Relaxed structures from a DFT study of F on O's site next to N on O's site in ZnO (P63mc)

They can include metastable forms, forms that only their symmetry keeps from distorting, and reference structures, such as a clean host or a free molecule. Many lattices were held, and may come from another functional. Learned potentials proposed many of the starting structures, and made any amorphous part.

A supercell with the defect (1 F, 1 N, 68 O and 70 Zn atoms), relaxed in r2SCAN:
140
Lattice="0 11.2078 -5.2115 8.0885 -8.4059 -5.2115 -8.0885 -8.4059 -5.2115" pbc="T T T"
O -0.017 -9.33 -13.659
O 0.005 -3.745 -13.648
Zn -0.02 -7.461 -13.013
Zn -1.612 -4.694 -13.013
Zn 1.622 -4.675 -13.025
Zn -3.236 -1.883 -13.021
Zn 0.008 -1.881 -13.012
Zn 3.236 -1.876 -13.035
O 1.612 -10.28 -11.052
O 3.243 -7.476 -11.06
O 1.635 -4.662 -11.052
O 3.236 -1.866 -11.064
O -1.617 0.928 -11.05
O 1.622 0.934 -11.055
O 4.854 0.939 -11.074
O 0.007 -13.094 -11.047
O -1.607 -10.317 -11.043
N -3.217 -7.486 -11.006
O 0.036 -7.466 -11.043
O -1.587 -4.646 -11.042
O -3.237 -1.875 -11.041
O 0.012 -1.86 -11.041
O -4.861 0.928 -11.044
Zn -0.008 -14.951 -10.4
Zn -1.621 -12.163 -10.414
Zn 1.6 -12.136 -10.408
Zn -0.022 -9.332 -10.429
Zn -1.647 -6.555 -10.444
Zn 1.633 -6.53 -10.425
Zn -3.229 -3.759 -10.448
Zn 0.02 -3.73 -10.418
Zn 3.242 -3.723 -10.42
Zn -4.856 -0.944 -10.423
Zn -1.615 -0.943 -10.424
Zn 1.631 -0.929 -10.417
Zn 4.851 -0.923 -10.437
Zn -6.478 1.851 -10.409
Zn -3.237 1.861 -10.436
Zn 0.003 1.861 -10.428
Zn 3.243 1.862 -10.418
Zn 6.468 1.863 -10.434
O 3.235 -9.339 -8.457
O 4.85 -6.529 -8.455
O -3.228 -3.738 -8.456
O 4.855 -0.939 -8.481
O -3.241 1.868 -8.46
O 3.234 1.868 -8.453
O 6.478 1.871 -8.48
O -4.854 4.667 -8.467
O -1.627 4.667 -8.466
O -1.611 -12.171 -8.437
O 1.617 -12.146 -8.442
O -3.238 -9.394 -8.421
O 0.001 -9.342 -8.445
O -1.577 -6.512 -8.42
O 1.639 -6.529 -8.445
O -6.493 -3.73 -8.449
O 0.014 -3.723 -8.438
O 3.241 -3.729 -8.446
O 6.466 -3.732 -8.449
O -4.86 -0.943 -8.443
O -1.611 -0.933 -8.445
O 1.628 -0.931 -8.44
O -6.473 1.864 -8.442
O -0.007 1.869 -8.449
O 1.61 4.667 -8.446
O 4.859 4.658 -8.437
F -4.888 -6.518 -8.348
Zn -4.857 -10.302 -7.81
Zn -1.598 -10.307 -7.822
Zn 1.623 -10.276 -7.819
Zn 4.851 -10.271 -7.829
Zn -3.076 -7.568 -7.838
Zn 0.037 -7.472 -7.825
Zn 3.243 -7.474 -7.816
Zn -1.598 -4.653 -7.815
Zn 1.628 -4.663 -7.816
Zn 4.85 -4.663 -7.813
Zn -4.859 -4.488 -7.765
Zn -3.228 -1.852 -7.827
Zn 0.014 -1.858 -7.812
Zn 3.256 -1.857 -7.807
Zn 6.45 -1.859 -7.804
Zn -6.498 -1.841 -7.812
Zn -4.855 0.933 -7.821
Zn -1.622 0.939 -7.826
Zn 1.615 0.939 -7.832
Zn -3.239 3.736 -7.828
Zn -0.009 3.738 -7.828
Zn 3.232 3.734 -7.831
Zn -1.624 6.532 -7.83
Zn 1.609 6.53 -7.811
Zn 4.878 0.921 -7.735
O -3.24 -7.474 -5.882
O 6.478 -7.473 -5.854
O -3.239 3.74 -5.852
O -1.62 6.543 -5.858
O 0.002 9.345 -5.864
O -6.47 -7.478 -5.839
O 0 -7.48 -5.842
O 3.239 -7.478 -5.841
O -4.858 -4.671 -5.836
O -1.621 -4.666 -5.838
O 1.615 -4.685 -5.839
O 4.855 -4.692 -5.836
O -3.24 -1.872 -5.849
O 0.003 -1.864 -5.836
O 3.228 -1.911 -5.833
O -1.633 0.935 -5.848
O 1.574 0.948 -5.833
O -0.024 3.747 -5.848
O 3.198 3.766 -5.829
O 1.603 6.552 -5.836
Zn 3.275 1.843 -5.454
Zn 4.857 -6.555 -5.203
Zn -4.846 -6.546 -5.227
Zn -1.616 -6.539 -5.231
Zn 1.619 -6.549 -5.215
Zn 3.238 -3.759 -5.205
Zn -3.228 -3.732 -5.204
Zn 0.008 -3.736 -5.225
Zn -4.86 -0.934 -5.221
Zn -1.619 -0.933 -5.226
Zn 1.641 -0.93 -5.241
Zn 4.852 -0.906 -5.235
Zn -3.243 1.877 -5.219
Zn -0.029 1.885 -5.226
Zn -1.635 4.687 -5.214
Zn 1.584 4.686 -5.223
Zn -0.017 7.483 -5.21
O 1.626 -0.944 -3.25
O 3.232 -3.758 -3.225
O -3.239 -3.736 -3.238
O -0.002 -3.745 -3.246
O -1.615 -0.931 -3.247
O -0.01 1.882 -3.242
Zn -0.008 -1.888 -2.626
Zn 1.458 0.841 -2.555
Zn -1.643 0.934 -2.614
Zn -0.021 3.747 -2.592
